Relaxed structures from a DFT study of the reaction Si-C + H2O → Si-OH + H-C of one molecule with one Si-C bond in hydrogenated amorphous silicon carbonitride (SiCN:H) with 39% H (modelled as Si36N22C28H54)

They can include metastable forms, forms that only their symmetry keeps from distorting, and reference structures, such as a clean host or a free molecule. Many lattices were held, and may come from another functional. Learned potentials proposed many of the starting structures, and made any amorphous part.

A cell of the film with the gas or its products, at a minimum along the reaction's path (28 C, 56 H, 22 N, 1 O and 36 Si atoms), relaxed in r2SCAN+rVV10:
143
Lattice="11.2505 -0.0813 -0.3651 -0.0861 11.3931 0.3412 -0.3669 0.3356 11.7494" pbc="T T T"
Si 7.064 0.38 -0.129
H 9.318 2.795 -0.115
C 9.553 3.867 -0.074
Si 10.99 8.014 0.101
H 3.603 0.762 0.225
H 6.052 1.406 0.242
H 0.237 5.856 0.281
Si 2.552 8.646 0.322
Si 5.45 8.977 0.349
Si 4.079 6.286 0.352
H 9.281 9.579 0.423
N 9.488 8.614 0.649
N 1.02 9.24 0.838
Si 8.169 7.487 0.899
H 9.655 4.152 0.974
N 2.646 7.053 0.976
N 0.012 6.461 1.076
N 3.936 9.393 1.145
H 6.101 5.2 1.306
C 6.638 8.339 1.625
C 5.238 5.715 1.748
H 8.873 11.162 1.667
C 7.793 11.305 1.801
H 9.676 6.194 2.021
H 7.782 0.778 2.128
Si 1.381 6.679 2.108
H 4.659 4.951 2.287
N 8.748 6.556 2.258
Si 0.956 9.541 2.526
Si 7.132 9.8 2.725
H -0.04 10.608 2.743
H 9.361 9.36 2.759
H 11.075 4.581 2.928
Si 5.773 7.107 2.866
Si 3.968 9.309 2.919
N 0.582 7.951 3.089
H 2.023 1.114 3.237
N 2.167 5.679 3.244
H 4.138 2.977 3.338
H 5.305 11.359 3.334
N 2.429 9.93 3.362
H 9.691 1.042 3.542
H 9.445 4.184 3.457
C 5.465 10.287 3.529
H 1.818 4.802 3.627
N 4.236 7.673 3.593
C 8.669 9.226 3.609
C 10.499 4.188 3.766
Si 8.621 7.364 3.823
H 10.796 3.148 3.919
N 6.947 7.008 4.163
C 1.875 0.904 4.301
H 5.294 2.053 4.329
C 4.43 2.731 4.367
Si 3.079 6.611 4.423
C 9.368 0.631 4.504
H 8.31 0.887 4.647
H 0.869 1.257 4.553
H 6.043 4.922 4.558
H 5.501 10.17 4.622
Si 0.352 7.988 4.799
Si 9.554 10.17 4.918
Si 1.829 10.498 4.901
H 6.585 6.938 5.108
C 10.058 6.98 5.074
H 9.932 1.141 5.296
Si 2.996 1.979 5.27
Si 4.958 4.268 5.304
Si 10.52 5.187 5.344
C 0.116 9.823 5.289
N 1.925 7.485 5.392
N 1.914 3.281 5.531
N 3.64 5.409 5.56
H 0.997 2.926 5.792
H 8.199 4.669 5.822
C 9.139 4.495 6.364
H 9.259 3.409 6.503
Si 2.303 4.636 6.484
H 7.932 9.249 6.523
C 9.013 9.463 6.579
C 2.462 10 6.588
H 6.394 2.956 6.738
N 0.72 5.257 6.692
H 5.054 10.731 6.699
N 3.552 1.363 6.832
Si 9.936 7.825 6.81
C 5.564 3.651 6.962
H 6.77 6.036 7.015
Si 2.137 8.1 6.989
Si 0.653 10.021 7.105
H 0.654 5.978 7.418
Si 3.751 11.013 7.381
H 8.912 0.556 7.53
H 4.252 7.414 7.657
Si 4.212 2.691 7.826
C 0.446 8.274 7.783
H 6.348 8.391 7.898
Si 6.315 5.005 8.011
C 3.009 4.144 8.141
Si 9.14 5.204 8.07
N 9.101 6.963 8.123
Si 9.322 10.554 8.058
C 3.31 7.416 8.225
H 6.447 11.168 8.418
H 10.383 4.6 8.622
H 2.134 3.78 8.706
C -0.052 10.724 8.697
H 0.336 0.299 8.769
H 6.057 1.751 8.949
N 6.062 8.588 8.857
H 7.93 3.401 9.027
C 7.771 4.49 9.044
N 3.841 10.461 9.025
Si 3.588 5.668 9.122
N 5.338 5.846 9.142
C 5.011 1.855 9.264
Si 3.531 8.757 9.541
Si 0.484 9.04 9.491
C 8.46 9.762 9.505
Si 6.646 10.13 9.458
H 0.285 5.295 9.555
Si 8.892 7.905 9.631
Si 5.948 7.252 9.975
H 5.013 2.553 10.111
O 0.83 5.912 10.075
H 0.266 6.716 10.139
N 10.572 8.149 10.146
N 1.999 8.984 10.346
H 8.98 10.233 10.346
Si 4.272 11.622 10.256
H 2.535 1.724 10.475
H 7.681 1.367 10.703
Si 7.764 5.07 10.825
C 7.664 6.984 10.848
C 3.332 5.228 10.937
C 2.917 0.817 10.965
C 4.554 7.946 10.977
C 5.757 10.72 11.045
H 4.113 4.462 11.069
H 10.149 4.342 11.177
H 2.362 4.778 11.15
H 1.997 11.514 11.398
H 6.542 4.557 11.502

A cell of the film after the reaction (28 C, 56 H, 22 N, 1 O and 36 Si atoms), relaxed in r2SCAN+rVV10:
143
Lattice="11.2505 -0.0813 -0.3651 -0.0861 11.3931 0.3412 -0.3669 0.3356 11.7494" pbc="T T T"
Si 7.045 0.403 -0.127
H 9.187 2.819 -0.062
C 9.452 3.885 -0.035
Si 10.944 8.024 0.095
H 3.618 0.847 0.2
H 6.057 1.473 0.178
H 0.196 5.893 0.238
Si 2.512 8.673 0.341
Si 4.054 6.323 0.433
Si 5.405 9.011 0.372
H 9.247 9.588 0.411
N 9.451 8.63 0.672
Si 8.122 7.519 0.921
N 0.972 9.247 0.851
H 9.567 4.179 1.01
N 2.608 7.085 1.012
N -0.021 6.464 1.057
N 3.893 9.425 1.166
H 6.086 5.243 1.342
C 6.593 8.373 1.651
H 8.815 11.211 1.71
C 5.232 5.753 1.803
C 7.732 11.343 1.831
H 9.618 6.203 2.042
Si 1.328 6.68 2.118
H 7.704 0.821 2.15
H 4.652 4.983 2.33
N 8.698 6.583 2.281
Si 0.896 9.519 2.537
H 9.317 9.399 2.769
Si 7.086 9.831 2.752
H -0.086 10.596 2.769
Si 5.753 7.144 2.913
Si 3.923 9.31 2.938
H 11.009 4.583 2.983
H 2.198 0.97 3.073
N 0.509 7.932 3.102
H 4.216 3.091 3.256
N 2.127 5.682 3.25
N 2.37 9.872 3.372
H 5.241 11.374 3.354
H 9.696 1.058 3.53
H 9.367 4.23 3.504
H 1.814 4.779 3.602
N 4.203 7.68 3.624
C 8.634 9.257 3.624
C 5.409 10.305 3.556
C 10.419 4.206 3.82
Si 8.596 7.393 3.849
H 10.683 3.157 3.974
C 1.954 0.895 4.137
H 5.4 2.162 4.206
N 6.923 7.062 4.207
H 0.97 1.358 4.263
C 4.505 2.795 4.273
Si 3.038 6.61 4.436
C 9.375 0.665 4.501
H 6.037 5.017 4.58
H 5.447 10.192 4.649
H 8.327 0.952 4.654
Si 0.306 7.988 4.815
Si 9.522 10.201 4.931
Si 1.782 10.512 4.883
Si 3.094 1.942 5.115
C 10.025 6.992 5.108
H 6.567 7.001 5.155
H 9.963 1.167 5.28
Si 4.968 4.31 5.291
C 0.08 9.838 5.305
N 1.983 3.211 5.44
Si 10.488 5.191 5.405
N 1.876 7.466 5.401
H 1.053 2.849 5.632
N 3.608 5.402 5.573
H 8.197 4.692 5.998
Si 2.298 4.552 6.44
C 9.16 4.53 6.504
H 7.908 9.28 6.545
N 3.737 1.246 6.615
C 8.987 9.505 6.592
C 2.418 10.02 6.558
H 6.477 3.105 6.745
H 9.281 3.447 6.662
N 0.71 5.136 6.699
H 5.076 10.447 6.714
Si 9.894 7.855 6.833
C 5.562 3.691 6.947
Si 2.109 8.141 6.965
H 6.606 6.129 7.059
Si 0.627 10.038 7.12
Si 3.793 10.924 7.313
H 8.893 0.599 7.537
Si 4.306 2.521 7.667
H 0.549 5.268 7.698
H 4.299 7.567 7.672
C 0.427 8.276 7.806
H 6.294 8.42 7.932
C 2.923 3.742 8.025
Si 6.17 5.092 8.062
N 8.995 7.056 8.128
Si 9.295 10.593 8.07
Si 9.118 5.302 8.192
C 3.34 7.596 8.191
H 6.401 11.173 8.423
H 2.019 3.31 8.475
C -0.08 10.739 8.709
H 0.32 0.309 8.785
H 1.129 6.651 8.815
H 6.126 1.712 8.943
H 3.431 4.221 8.883
H 10.383 4.924 8.886
N 6.034 8.615 8.898
H 7.805 3.494 9.036
N 3.812 10.529 9.009
C 7.668 4.586 9.072
C 5.065 1.832 9.189
N 5.143 5.892 9.19
O 1.579 5.961 9.346
Si 3.268 6.052 9.35
Si 0.437 9.046 9.517
C 8.43 9.821 9.528
Si 6.621 10.155 9.479
Si 8.841 7.962 9.649
Si 3.497 8.869 9.551
Si 4.359 0.273 9.903
H 5.007 2.621 9.951
Si 5.872 7.269 9.998
N 10.517 8.182 10.154
H 2.545 1.793 10.447
N 1.966 9.038 10.363
H 8.951 10.301 10.363
H 7.702 1.331 10.709
C 2.928 0.891 10.945
Si 7.683 5.119 10.862
C 7.6 7.028 10.874
C 4.488 7.981 11.001
H 4.128 4.511 11.128
C 3.31 5.236 11.058
C 5.723 10.741 11.059
H 10.047 4.328 11.207
H 2.351 4.771 11.308
H 2.009 11.587 11.389
H 6.456 4.62 11.543
